Relaxed surfaces of Cd3Zr8N4Mg2Na2 (P3m1)

Miller indices refer to the conventional cell with roughly a = 3.3 Å, c = 38.9 Å. A slab's termination, or an adsorbate's site, needn't be the most stable one. Unless it was free, the lattice is the bulk crystal's, which may come from another functional.

A (0001) slab (3 Cd, 2 Mg, 4 N, 2 Na and 8 Zr atoms), relaxed in r2SCAN with the first 15 atoms held:
19
Lattice="3.3044 0 0 -1.6522 2.8617 0 0 0 50.6025" pbc="T T F"
Zr 0 1.908 12.686
N 0 0 13.899
Zr 1.652 0.954 15.115
Mg 0 1.908 17.742
Zr 1.652 0.954 20.368
N 0 0 21.591
Zr 0 1.908 22.793
Cd 1.652 0.954 25.287
Zr 0 1.908 27.782
N 0 0 28.983
Zr 1.652 0.954 30.206
Mg 0 1.908 32.832
Zr 1.652 0.954 35.46
N 0 0 36.677
Zr 0 1.908 37.889
Na 0 0 7.537
Cd 1.652 0.954 10.22
Cd 1.652 0.954 40.356
Na 0 1.908 43.072

A (10-10) slab (12 Cd, 8 Mg, 16 N, 8 Na and 32 Zr atoms), relaxed in r2SCAN with the first 31 atoms held:
76
Lattice="3.3044 0 0 0 38.8707 0 0 0 28.3548" pbc="T T F"
N 0 3.694 12.27
N 0 11.388 12.27
Na 0 21.082 12.27
N 0 27.481 12.27
N 0 35.173 12.27
Zr 1.652 2.493 13.223
Mg 1.652 7.543 13.223
Zr 1.652 12.6 13.223
Na 1.652 17.814 13.223
Zr 1.652 26.268 13.223
Mg 1.652 31.324 13.223
Zr 1.652 36.375 13.223
Cd 0 -0.001 14.177
Zr 0 4.917 14.177
Zr 0 10.171 14.177
Cd 0 15.069 14.177
Cd 0 23.8 14.177
Zr 0 28.697 14.177
Zr 0 33.95 14.177
N 1.652 3.694 15.131
N 1.652 11.388 15.131
Na 1.652 21.082 15.131
N 1.652 27.481 15.131
N 1.652 35.173 15.131
Zr 0 2.493 16.085
Mg 0 7.543 16.085
Zr 0 12.6 16.085
Na 0 17.814 16.085
Zr 0 26.268 16.085
Mg 0 31.324 16.085
Zr 0 36.375 16.085
Mg 1.652 7.555 7.737
Mg 1.652 31.306 7.748
Zr 0 4.893 8.633
Zr 0 10.208 8.637
Zr 0 28.651 8.639
Zr 0 33.973 8.633
N 1.652 3.651 9.356
N 1.652 11.453 9.365
N 1.652 27.401 9.369
N 1.652 35.215 9.356
Na 0 17.259 9.995
Zr 0 2.511 10.402
Mg 0 7.545 10.428
Zr 0 12.591 10.403
Zr 0 26.267 10.409
Mg 0 31.32 10.432
Zr 0 36.356 10.403
Cd 1.652 -0.002 11.328
Zr 1.652 4.945 11.32
Zr 1.652 10.143 11.32
Zr 1.652 28.721 11.318
Zr 1.652 33.922 11.32
Cd 1.652 23.819 11.445
Cd 1.652 15.041 11.458
Cd 1.652 15.124 16.755
Cd 1.652 -0.002 16.944
Cd 1.652 23.754 16.903
Zr 1.652 4.871 17.016
Zr 1.652 10.225 17.025
Zr 1.652 28.661 17.015
Zr 1.652 33.995 17.015
N 0 3.732 18.085
N 0 11.368 18.083
N 0 27.533 18.066
N 0 35.134 18.084
Na 0 21.044 18.239
Zr 1.652 2.496 18.801
Zr 1.652 12.645 18.752
Zr 1.652 26.275 18.771
Zr 1.652 36.37 18.8
Cd 0 15.116 19.346
Na 1.652 17.9 19.611
Cd 0 -0.003 19.748
Cd 0 23.884 19.652
Na 1.652 21.757 21.387
